Relaxed structures from a DFT study of these cases:
- an O vacancy with added 2 H near the interface of amorphous Al2O3 on amorphous InGaZnO4
- an O vacancy near the interface of amorphous Al2O3 on amorphous InGaZnO4

They can include metastable forms and reference structures, such as a clean host or a free molecule. Learned potentials proposed many of the starting structures, and made any amorphous part.

A periodic cell (Al52Ga20H2In20O157Zn20, charge +2), relaxed in r2SCAN:
271
Lattice="11 0 0 0 11 0 0 0 25.6374" pbc="T T T"
Ga 8.332 3.679 0.131
O 7.57 9.319 0.098
O 0.307 9.951 0.201
H 8.725 6.132 0.385
In 2.612 3.976 0.471
Zn 3.51 0.579 0.721
O 5.794 7.241 0.742
Zn 6.598 10.765 0.82
O 9.006 5.414 0.973
In 9.407 9.087 1.001
Ga 5.717 5.329 1.125
In 3.663 7.591 1.09
O 5.816 3.24 1.178
O 3.86 5.449 1.239
O 1.498 7.801 1.157
In 0.137 6.2 1.287
O 3.031 2.246 1.643
Zn 0.026 2.905 1.587
O 9.114 2.859 1.563
O 3.375 9.835 1.598
O 0.337 0.975 1.69
Zn 1.488 9.758 1.861
O 0.958 4.459 2.197
O 5.718 0.264 2.424
O 8.751 10.543 2.416
O 9.659 7.517 2.51
Ga 5.852 2.116 2.574
O 6.422 5.551 2.889
Ga 10.309 0.295 3.053
Zn 8.434 5.933 3.109
O 4.302 7.708 3.117
Ga 2.849 2.055 3.456
Zn 8.875 2.914 3.482
O 0.371 9.742 3.469
O 1.034 6.711 3.618
In 4.235 9.881 3.558
O 7.246 2.016 3.74
O 4.621 2.665 3.884
Zn 5.012 4.688 4.024
Ga 1.343 4.871 3.994
Ga 10.736 7.996 3.966
O 2.833 0.359 4.099
O 9.369 4.589 4.234
In 7.371 10.906 4.159
Zn 2.854 7.119 4.264
O 10.101 1.474 4.436
O 1.638 3.016 4.405
In 6.011 7.33 4.351
O 6.01 9.388 4.503
O 3.21 5.196 4.555
O 7.921 6.871 5.01
Zn 1.552 10.213 5.043
O 2.903 8.837 5.123
O 6.195 4.184 5.533
O 8.776 10.065 5.473
Ga 5.633 2.415 5.561
Zn 0.101 2.989 5.68
O 10.647 8.123 5.755
O 6.533 0.893 5.917
O 0.845 4.958 5.888
In 8.314 4.922 6.002
O 5.014 6.827 6.151
In 2.756 4.08 6.413
In 9.732 0.603 6.454
O 4.056 2.332 6.594
In 8.666 8.243 6.613
O 0.796 10.788 6.733
Zn 0.278 6.563 6.773
O 9.583 2.716 6.904
In 3.831 8.312 6.949
Zn 2.646 0.958 7.152
O 1.41 2.578 7.211
O 4.091 10.418 7.306
Zn 5.638 5.429 7.413
O 9.399 6.3 7.392
O 1.715 7.721 7.62
In 6.317 10.829 7.66
O 7.385 4.474 7.823
O 7.021 8.823 7.795
Ga 0.785 9.335 7.913
O 3.987 4.523 8.029
O 8.411 0.447 8.11
In 8.045 2.575 8.497
O 6.037 1.89 8.614
Ga 4.375 2.734 8.569
O 10.081 9.055 8.608
In 0.238 3.09 8.878
Zn 8.51 5.541 9.042
O 3.284 1.198 9.134
O 4.16 8.351 9.054
Ga 3.84 10.247 9.22
O 5.904 6.143 9.295
O 1.917 9.797 9.361
O 10.918 1.13 9.522
O 9.403 3.812 9.623
Zn 2.243 7.635 9.595
In 6.28 8.176 9.666
O 5.669 10.413 9.793
O 1.737 3.922 10.009
In 9.325 10.929 9.957
Ga 9.977 7.913 10.137
Zn 1.603 0.533 10.16
O 8.308 7.087 10.231
O 4.554 3.43 10.387
Ga 4.692 5.299 10.372
O 0.485 6.942 10.374
Zn 6.078 1.281 10.542
O 8.032 1.505 10.564
O 3.196 6.431 10.775
Ga 2.9 3.006 11.202
O 9.757 9.391 11.29
In 1.26 5.367 11.592
O 2.164 1.42 11.727
In 9.142 2.842 11.708
O 3.374 9.384 11.828
O 5.434 5.949 12.038
Zn 7.522 6.285 11.967
Ga 4.22 7.533 11.982
O 5.888 8.508 11.951
O 10.924 3.726 12.141
O 5.213 1.241 12.237
O 8.115 4.541 12.402
Zn 4.993 10.347 12.396
O 2.857 4.244 12.53
O 10.121 1.133 12.783
Ga 0.942 1.308 13.083
Ga 9.793 8.934 13.084
O 8.299 7.748 13.207
Ga 2.275 9.138 13.316
Zn 4.355 4.909 13.444
O 0.545 8.268 13.403
O 3.248 7.372 13.51
Ga 5.928 2.053 13.685
O 0.647 5.581 13.673
O 7.788 2.206 13.783
Ga 6.691 8.445 13.758
Al 10.983 3.997 13.888
O 1.493 10.766 13.916
O 5.87 3.853 14.031
Al 7.749 4.077 14.067
O 6.247 10.198 14.058
O 0.98 2.624 14.345
Al 0.668 6.981 14.643
O 9.478 9.931 14.575
In 9.298 1.059 14.786
O 9.471 3.884 14.841
O 7.464 5.583 15.059
O 3.103 9.254 15.106
O 5.742 7.623 15.224
O 4.128 5.714 15.347
Al 3.647 7.529 15.32
O 5.314 1.458 15.37
O 10.217 7.232 15.591
Al 1.921 10.447 15.644
Al 6.182 10.938 15.658
O 3.057 3.411 15.843
Al 5.824 5.695 15.836
O 1.979 6.789 15.766
Al 8.668 6.478 16.042
Al 9.825 8.968 16.032
Al 1.382 2.539 16.104
Al 2.479 5.068 16.109
O 7.823 0.3 16.224
O 2.22 1.005 16.304
O 10.519 1.881 16.431
Al 4.588 2.768 16.402
O 0.694 4.274 16.414
O 8.198 8.229 16.373
O 0.454 9.662 16.381
Al 9.838 3.586 16.677
O 5.733 4.105 16.788
O 5.544 9.771 16.807
Al 6.514 8.222 16.925
O 8.07 2.815 17.213
O 8.933 5.153 17.22
O 3.974 7.693 17.288
O 6.632 6.392 17.389
Al 7.279 4.325 17.616
O 2.714 10.171 17.719
Al 7.906 1.164 17.759
Al 4.189 9.337 17.833
O 4.276 1.923 17.913
O 2.6 5.23 17.878
Al 2.621 1.045 18.137
O 1.524 2.527 18.115
Al 0.971 9.568 18.089
Al 2.761 6.894 18.327
O 10.276 3.482 18.541
Al 1.142 4.314 18.486
O 1.38 7.937 18.595
O 10.184 9.072 18.581
O 6.489 0.566 18.662
Al 10.884 1.79 18.711
O 6.753 8.509 18.721
O 9.314 0.817 18.765
O 0.84 0.175 18.876
O 0.126 5.722 18.975
Al 7.217 6.796 19.135
Al 9.453 5.014 19.241
O 7.457 4.716 19.343
Al 10.683 7.425 19.285
Al 5.087 1.516 19.445
O 8.943 6.808 19.366
O 4.569 9.366 19.633
Al 9.485 10.299 19.645
Al 6.396 9.993 19.757
O 3.347 0.873 19.896
O 3.514 6.75 19.932
O 1.939 4.218 20.282
O 5.919 2.836 20.447
O 5.992 6.409 20.381
O 0.442 1.887 20.518
O 7.994 10.168 20.506
Al 0.969 0.173 20.736
Al 4.873 7.779 20.712
Al 6.172 4.651 20.765
O 5.595 0.355 20.9
O 2.066 9.731 20.874
Al 3.755 10.46 20.946
O 9.734 4.661 20.99
Al 2.988 5.45 21
O 0.077 7.494 21.024
O 10.421 10.376 21.102
Al 1.349 3.021 21.432
O 6.192 8.792 21.506
Al 6.572 1.688 21.709
O 4.422 4.629 21.734
Al 1.693 8.11 21.691
Al 0.093 5.714 21.751
O 3.634 8.221 21.985
O 1.859 6.282 22.069
Al 7.608 9.596 22.118
O 8.221 2.289 22.207
O 7.187 4.817 22.322
Al 8.838 4.038 22.372
O 2.708 2.416 22.472
O 1.018 0.37 22.583
O 0.548 4.019 22.612
O 3.858 10.901 22.763
Al 4.16 3.304 22.891
Al 10.58 10.301 22.87
O 9.047 9.077 23.002
O 7.134 0.125 23.059
O 5.527 2.155 23.108
O 9.982 6.054 23.105
Al 2.474 0.845 23.313
O 0.604 8.711 23.302
Al 10.012 7.692 23.526
Al 4.2 8.156 23.608
Al 5.382 0.037 23.698
Al 6.697 5.756 23.72
Al 8.425 1.363 23.751
O 5.408 6.88 23.781
O 9.329 3.737 24.125
O 9.929 0.5 24.153
Al 0.104 4.04 24.291
H 7.736 7.045 24.321
O 5.4 9.327 24.262
O 4.135 3.499 24.648
O 2.88 8.154 24.735
O 2.151 0.592 24.98
Al 6.468 8.098 25.025
O 7.478 2.08 25.054
Al 5.703 2.602 25.094
Al 1.129 8.451 25.098
O 6.751 4.726 25.155
O 1.045 5.189 25.248
O 5.217 0.812 25.316
O 0.54 2.619 25.276
O 10.341 7.658 25.292
Al 0.414 0.796 25.464

A periodic cell (Al52Ga20H2In20O157Zn20, charge +2), relaxed in r2SCAN:
271
Lattice="11 0 0 0 11 0 0 0 25.6374" pbc="T T T"
Ga 8.339 3.796 0.105
O 7.573 9.385 0.134
O 0.386 10.088 0.251
H 8.746 6.189 0.424
In 2.43 4.071 0.626
Zn 3.501 0.631 0.741
O 5.813 7.342 0.754
Zn 6.471 10.646 0.895
O 9.117 5.517 1.021
In 9.426 9.217 0.991
O 5.783 3.216 1.095
O 3.89 5.467 1.139
In 3.716 7.653 1.052
Ga 5.761 5.434 1.151
O 1.571 7.902 1.185
In 0.155 6.359 1.319
Zn 10.866 3.057 1.54
O 3.047 2.326 1.624
O 8.975 2.932 1.578
O 3.417 9.903 1.606
O 0.305 1.156 1.693
Zn 1.529 9.811 1.899
O 0.903 4.543 2.217
O 5.707 0.316 2.464
Ga 5.864 2.171 2.544
O 9.661 7.65 2.533
O 8.788 10.633 2.465
O 6.435 5.584 2.911
Ga 10.345 0.403 3.064
Zn 8.478 6.007 3.097
O 4.312 7.739 3.108
Ga 2.864 2.114 3.447
Zn 8.836 2.972 3.514
O 0.397 9.841 3.491
O 1.002 6.778 3.63
In 4.255 9.921 3.575
O 7.203 2.083 3.783
O 4.629 2.729 3.857
Zn 4.998 4.744 4.043
Ga 1.3 4.93 4.02
Ga 10.724 8.103 3.993
O 2.849 0.416 4.082
O 9.372 4.639 4.245
Zn 2.84 7.174 4.228
In 7.405 10.952 4.182
O 1.641 3.067 4.38
In 6.026 7.373 4.35
O 10.079 1.542 4.478
O 3.186 5.25 4.546
O 6.038 9.429 4.499
O 7.942 6.932 5.006
O 2.922 8.881 5.118
Zn 1.586 10.275 5.053
Ga 5.674 2.443 5.525
O 6.189 4.233 5.539
O 8.799 10.096 5.504
Zn 0.107 2.975 5.662
O 10.667 8.167 5.786
O 6.566 0.926 5.943
O 0.828 4.964 5.899
In 8.294 5.002 5.994
O 5.032 6.838 6.142
In 2.763 4.085 6.388
In 9.755 0.603 6.524
O 4.088 2.349 6.563
In 8.684 8.287 6.655
O 0.815 10.797 6.743
Zn 0.272 6.573 6.774
In 3.837 8.307 6.945
O 9.661 2.697 7.004
Zn 2.683 0.962 7.127
O 1.446 2.571 7.173
O 4.107 10.414 7.304
Zn 5.632 5.423 7.409
O 9.394 6.322 7.397
O 1.733 7.705 7.605
In 6.313 10.847 7.679
O 7.402 4.473 7.811
O 7.003 8.833 7.801
Ga 0.787 9.315 7.885
O 3.973 4.526 8.025
O 8.395 0.443 8.156
In 8.035 2.584 8.521
O 6.024 1.902 8.628
Ga 4.36 2.735 8.557
O 10.077 9.032 8.564
In 0.21 3.073 8.809
Zn 8.515 5.535 9.047
O 3.277 1.19 9.107
O 4.157 8.338 9.053
Ga 3.832 10.234 9.218
O 5.889 6.124 9.291
O 1.912 9.775 9.342
O 10.895 1.113 9.471
O 9.411 3.829 9.649
Zn 2.224 7.61 9.588
In 6.268 8.163 9.662
O 5.646 10.418 9.82
O 1.684 3.883 10.002
In 9.295 10.975 10.03
Zn 1.584 0.531 10.094
Ga 9.96 7.905 10.094
O 8.286 7.084 10.223
O 0.451 6.907 10.336
O 4.507 3.416 10.386
Ga 4.661 5.282 10.354
Zn 6.043 1.31 10.558
O 7.997 1.555 10.578
O 3.164 6.399 10.766
Ga 2.854 2.981 11.206
O 9.732 9.373 11.256
In 1.175 5.304 11.572
O 2.143 1.367 11.69
In 9.161 2.866 11.713
O 3.358 9.347 11.814
O 5.867 8.479 11.944
O 5.403 5.922 12.031
Zn 7.501 6.276 11.96
Ga 4.192 7.503 11.966
O 5.147 1.225 12.239
O 10.966 3.609 12.244
O 8.084 4.53 12.392
Zn 4.98 10.323 12.354
O 2.8 4.209 12.547
O 10.057 1.041 12.707
Ga 0.881 1.235 13.005
Ga 9.769 8.937 13.049
O 8.276 7.746 13.204
Ga 2.261 9.113 13.301
Zn 4.311 4.892 13.428
O 0.52 8.263 13.357
O 3.232 7.345 13.505
O 0.538 5.58 13.59
Ga 5.856 2.028 13.693
O 7.71 2.157 13.739
Ga 6.656 8.422 13.748
O 1.459 10.719 13.898
O 5.822 3.834 14.044
Al 0.056 3.949 14.039
Al 7.708 4.025 14.039
O 6.211 10.171 14.06
O 0.936 2.433 14.35
O 9.466 9.953 14.536
Al 0.638 6.961 14.572
In 9.266 1.096 14.747
O 9.411 3.716 14.805
O 7.441 5.543 15.026
O 3.055 9.214 15.12
O 5.727 7.578 15.224
Al 3.599 7.483 15.316
O 5.283 1.431 15.395
O 4.083 5.672 15.365
O 10.189 7.226 15.515
Al 1.857 10.403 15.63
O 1.927 6.752 15.717
Al 6.165 10.914 15.658
Al 5.796 5.64 15.808
O 3.037 3.376 15.881
Al 9.8 8.951 15.949
O 0.623 4.243 16.004
Al 8.653 6.465 15.974
Al 1.387 2.483 16.088
Al 2.376 5.024 16.081
O 7.811 0.305 16.212
O 2.199 0.935 16.335
O 8.191 8.215 16.338
Al 4.569 2.732 16.444
O 0.397 9.625 16.416
O 10.534 1.88 16.55
Al 9.835 3.601 16.64
O 5.731 4.068 16.808
O 5.53 9.731 16.804
Al 6.515 8.19 16.899
O 8.951 5.152 17.135
O 8.101 2.812 17.223
O 3.915 7.64 17.266
O 6.646 6.35 17.379
Al 7.311 4.332 17.585
Al 7.891 1.161 17.755
Al 4.164 9.283 17.813
O 2.672 10.087 17.773
O 4.241 1.866 17.95
O 2.336 5.223 17.864
O 1.533 2.558 18.071
Al 0.924 9.519 18.131
Al 2.58 0.987 18.154
Al 2.716 6.856 18.322
O 10.357 3.593 18.542
Al 10.87 1.795 18.581
O 1.282 7.828 18.609
O 6.489 0.55 18.674
O 6.812 8.485 18.69
O 10.193 9.079 18.736
O 0.833 0.195 18.833
O 9.298 0.86 18.78
Al 1.207 4.215 18.822
Al 7.261 6.786 19.094
O 7.499 4.615 19.343
O 9.001 6.717 19.304
Al 9.432 4.932 19.441
Al 10.665 7.432 19.445
Al 5.048 1.43 19.474
O 4.585 9.29 19.596
O 0.226 5.605 19.652
Al 9.494 10.37 19.696
Al 6.412 9.93 19.763
O 3.299 0.789 19.944
O 3.593 6.685 19.853
O 2.216 4.05 20.331
O 6.071 6.364 20.341
O 0.515 1.967 20.446
O 5.854 2.746 20.537
O 7.998 10.201 20.53
Al 1.016 0.239 20.694
Al 6.199 4.608 20.745
Al 4.928 7.723 20.671
O 2.006 9.692 20.844
O 5.569 0.235 20.884
Al 3.049 5.455 20.986
Al 3.731 10.313 20.968
O 10.438 10.529 21.123
O 9.504 4.705 21.205
O 10.941 7.611 21.192
O 6.272 8.718 21.434
Al 1.454 2.957 21.508
Al 6.629 1.495 21.677
O 4.5 4.667 21.667
Al 0.106 5.705 21.662
Al 1.637 8.147 21.748
O 1.886 6.341 21.937
O 3.698 8.256 21.931
Al 7.667 9.511 22.125
O 8.225 2.183 22.208
O 6.977 4.614 22.429
O 1.083 0.475 22.538
O 2.842 2.423 22.545
Al 8.636 3.929 22.477
O 0.641 4.058 22.545
Al 4.403 3.179 22.631
O 3.832 10.784 22.785
Al 10.649 10.367 22.868
O 9.158 9.125 22.979
O 7.192 0.031 23.052
O 5.511 1.84 23.051
Al 2.542 0.841 23.319
O 10.401 6.061 23.297
O 0.688 8.821 23.334
Al 10.074 7.719 23.551
Al 4.245 8.158 23.586
Al 5.399 10.992 23.664
Al 8.432 1.264 23.752
Al 5.989 5.213 23.807
O 5.372 6.816 23.81
O 9.326 3.864 24.124
O 10 0.557 24.17
O 4.825 3.858 24.239
Al 0.075 4.417 24.178
O 5.498 9.28 24.197
H 7.911 7.308 24.287
O 2.923 8.239 24.721
O 2.169 0.761 24.986
O 7.518 2.158 24.957
Al 6.595 8.036 24.966
Al 5.777 2.501 25.072
Al 1.18 8.568 25.124
O 5.204 0.78 25.308
O 0.538 2.851 25.277
O 6.918 4.997 25.319
O 1.119 5.376 25.282
O 10.416 7.803 25.326
Al 0.44 0.97 25.477

A periodic cell (Al52Ga20H2In20O157Zn20, charge +2), relaxed in r2SCAN:
271
Lattice="11 0 0 0 11 0 0 0 25.6374" pbc="T T T"
Ga 8.423 3.695 0.11
O 0.141 9.728 0.087
H 8.695 6.128 0.444
In 2.779 3.994 0.524
Zn 3.472 0.532 0.733
O 5.759 7.401 0.79
In 9.263 8.976 0.879
Zn 6.592 10.984 0.884
O 9.088 5.392 0.966
In 0.167 6.105 1.031
O 1.486 7.727 1.023
Ga 5.827 5.461 1.077
In 3.649 7.615 1.111
O 5.85 3.286 1.164
O 3.971 5.48 1.29
Zn 0.176 2.79 1.503
O 9.239 2.818 1.499
O 0.322 0.812 1.616
O 3 2.213 1.642
O 3.29 9.809 1.638
Zn 1.377 9.656 1.724
O 0.987 4.442 2.121
O 9.703 7.497 2.394
O 8.709 10.454 2.436
O 5.631 0.334 2.459
Ga 5.855 2.183 2.574
O 6.493 5.612 2.855
Ga 10.274 0.216 3.011
Zn 8.506 5.927 3.057
O 4.303 7.721 3.146
Zn 8.948 2.901 3.403
O 0.387 9.705 3.429
Ga 2.867 2.054 3.474
O 1.084 6.715 3.58
In 4.198 9.893 3.576
O 7.289 2.042 3.682
O 4.623 2.724 3.872
Zn 5.029 4.752 3.949
Ga 1.351 4.883 3.924
Ga 10.754 7.961 3.876
In 7.363 10.933 4.142
O 2.859 0.4 4.204
O 9.392 4.574 4.215
O 1.617 3.034 4.347
Zn 2.864 7.121 4.292
In 6.042 7.372 4.326
O 10.122 1.438 4.379
O 3.226 5.195 4.532
O 5.991 9.431 4.518
O 7.951 6.9 4.969
Zn 1.511 10.197 5.004
O 2.887 8.848 5.135
Ga 5.644 2.472 5.542
O 6.204 4.238 5.482
O 8.75 10.087 5.482
Zn 0.11 3.016 5.634
O 10.639 8.115 5.673
O 0.861 4.975 5.849
O 6.565 0.963 5.901
In 8.308 4.956 5.95
O 5.041 6.856 6.135
In 9.749 0.617 6.412
In 2.767 4.114 6.388
O 4.077 2.37 6.579
In 8.68 8.258 6.575
Zn 0.284 6.584 6.714
O 0.797 10.793 6.714
O 9.638 2.713 6.903
In 3.844 8.329 6.932
Zn 2.673 0.971 7.08
O 1.439 2.586 7.165
O 4.119 10.442 7.282
Zn 5.643 5.449 7.39
O 9.404 6.319 7.362
O 1.71 7.735 7.606
In 6.336 10.847 7.619
O 7.394 4.483 7.779
O 7.039 8.844 7.785
Ga 0.799 9.355 7.902
O 3.992 4.548 8.021
O 8.42 0.469 8.08
In 8.048 2.586 8.459
O 6.041 1.904 8.604
Ga 4.377 2.75 8.55
O 10.091 9.07 8.595
In 0.237 3.082 8.815
Zn 8.52 5.551 9.001
O 4.16 8.369 9.037
O 3.283 1.214 9.114
Ga 3.85 10.277 9.185
O 5.91 6.151 9.286
O 1.931 9.814 9.35
O 10.919 1.149 9.543
O 9.405 3.819 9.593
Zn 2.243 7.651 9.575
In 6.276 8.19 9.64
O 5.67 10.423 9.782
In 9.326 10.926 9.913
O 1.725 3.905 9.986
Ga 9.977 7.915 10.11
Zn 1.61 0.548 10.152
O 8.311 7.083 10.213
Ga 4.684 5.308 10.349
O 4.548 3.439 10.373
O 0.487 6.953 10.365
Zn 6.086 1.289 10.522
O 8.04 1.5 10.55
O 3.19 6.442 10.762
Ga 2.894 2.998 11.179
O 9.744 9.394 11.267
In 1.26 5.362 11.556
O 2.168 1.413 11.741
In 9.152 2.852 11.659
Zn 7.509 6.274 11.932
O 5.87 8.51 11.943
O 3.359 9.387 11.852
O 5.421 5.952 12.029
Ga 4.2 7.537 11.983
O 10.923 3.733 12.118
O 5.22 1.244 12.222
O 8.11 4.534 12.395
Zn 4.994 10.352 12.368
O 2.849 4.239 12.508
O 10.124 1.17 12.805
Ga 9.775 8.923 13.049
Ga 0.949 1.312 13.102
O 8.281 7.737 13.198
Ga 2.26 9.155 13.331
Zn 4.332 4.92 13.429
O 0.535 8.271 13.389
O 3.238 7.364 13.524
Ga 5.913 2.061 13.676
O 0.669 5.566 13.66
Ga 6.667 8.433 13.741
O 7.767 2.212 13.807
Al 10.976 3.994 13.857
O 5.846 3.864 14.03
O 1.448 10.764 13.963
Al 7.742 4.071 14.057
O 6.237 10.185 14.057
O 0.982 2.644 14.361
O 9.473 9.929 14.543
Al 0.672 6.972 14.609
In 9.288 1.065 14.776
O 9.478 3.899 14.836
O 7.451 5.558 15.078
O 3.062 9.246 15.123
O 5.736 7.605 15.229
Al 3.618 7.525 15.333
O 5.296 1.448 15.357
O 4.093 5.71 15.376
O 10.201 7.211 15.532
Al 1.873 10.417 15.696
Al 6.176 10.933 15.65
Al 5.799 5.679 15.828
O 1.941 6.794 15.786
O 3.028 3.417 15.898
Al 8.675 6.456 16.024
Al 9.805 8.937 15.963
Al 1.364 2.538 16.123
Al 2.45 5.08 16.149
O 7.824 0.298 16.214
O 2.18 0.987 16.33
O 10.517 1.897 16.448
Al 4.572 2.749 16.395
O 8.206 8.204 16.385
O 0.672 4.292 16.48
O 0.4 9.607 16.453
Al 9.834 3.6 16.672
O 5.716 4.082 16.785
O 5.543 9.759 16.803
Al 6.515 8.209 16.923
O 8.085 2.82 17.204
O 8.942 5.159 17.227
O 3.918 7.711 17.285
O 6.596 6.371 17.398
Al 7.271 4.324 17.588
Al 7.916 1.165 17.748
O 2.671 10.123 17.737
Al 4.187 9.346 17.84
O 4.269 1.87 17.888
O 2.512 5.276 17.934
Al 2.599 1.023 18.145
O 1.521 2.527 18.135
Al 0.919 9.512 18.17
Al 2.735 6.94 18.366
Al 1.107 4.295 18.523
O 6.509 0.554 18.648
O 10.29 3.524 18.572
Al 10.892 1.8 18.725
O 6.75 8.486 18.728
O 9.327 0.847 18.766
O 1.308 7.895 18.81
O 10.165 9.049 18.75
O 0.838 0.161 18.892
Al 7.185 6.766 19.129
O 7.437 4.671 19.326
Al 9.356 4.953 19.326
O 8.907 6.75 19.339
Al 5.103 1.505 19.414
O 0.138 5.693 19.393
Al 10.551 7.447 19.542
O 4.586 9.386 19.627
Al 9.505 10.367 19.698
Al 6.427 9.987 19.779
O 3.326 0.911 19.899
O 3.657 6.746 19.86
O 1.916 4.205 20.33
O 5.903 2.802 20.412
O 0.465 1.895 20.51
O 6.063 6.38 20.452
O 8.017 10.252 20.54
Al 1.026 0.173 20.746
Al 4.96 7.782 20.693
Al 6.134 4.593 20.772
O 5.587 0.357 20.874
Al 3.051 5.468 20.904
O 2.179 9.737 20.893
Al 3.834 10.538 20.941
O 9.641 4.585 21.071
O 10.503 10.323 21.104
Al 0.269 5.492 21.299
O 10.567 7.219 21.431
O 6.252 8.829 21.438
Al 1.404 2.95 21.49
Al 6.582 1.681 21.708
O 4.379 4.601 21.682
O 1.838 6.415 21.757
Al 1.975 8.225 21.874
O 3.807 8.106 22.059
Al 7.65 9.599 22.138
O 8.235 2.238 22.228
Al 8.715 4.054 22.449
O 6.949 4.512 22.363
O 1.017 0.473 22.552
O 2.728 2.414 22.58
O 0.615 4.119 22.557
O 3.872 10.895 22.757
Al 4.21 3.31 22.895
Al 10.649 10.235 22.873
O 9.104 9.046 22.98
O 7.117 0.099 23.06
O 5.508 2.087 23.095
Al 9.833 7.407 23.11
O 8.661 6.122 23.186
O 0.903 8.89 23.176
Al 2.477 0.789 23.359
Al 7.026 5.77 23.634
Al 5.373 0.083 23.739
Al 8.417 1.284 23.748
Al 4.424 8.098 23.68
O 5.937 7.107 23.807
O 9.926 0.429 24.115
O 9.444 3.749 24.11
Al 0.232 3.833 24.242
O 5.369 9.411 24.377
O 4.246 3.601 24.629
O 10.687 7.242 24.709
O 2.988 7.921 24.658
Al 1.164 8.276 24.886
O 2.112 0.342 24.986
O 7.504 2.12 25.022
Al 5.738 2.642 25.103
O 0.566 2.405 25.181
O 6.889 4.853 25.187
O 1.207 4.964 25.167
Al 6.598 8.282 25.174
O 5.16 0.905 25.335
Al 0.351 0.618 25.41
H 8.16 7.48 25.483
O 7.57 9.724 25.626
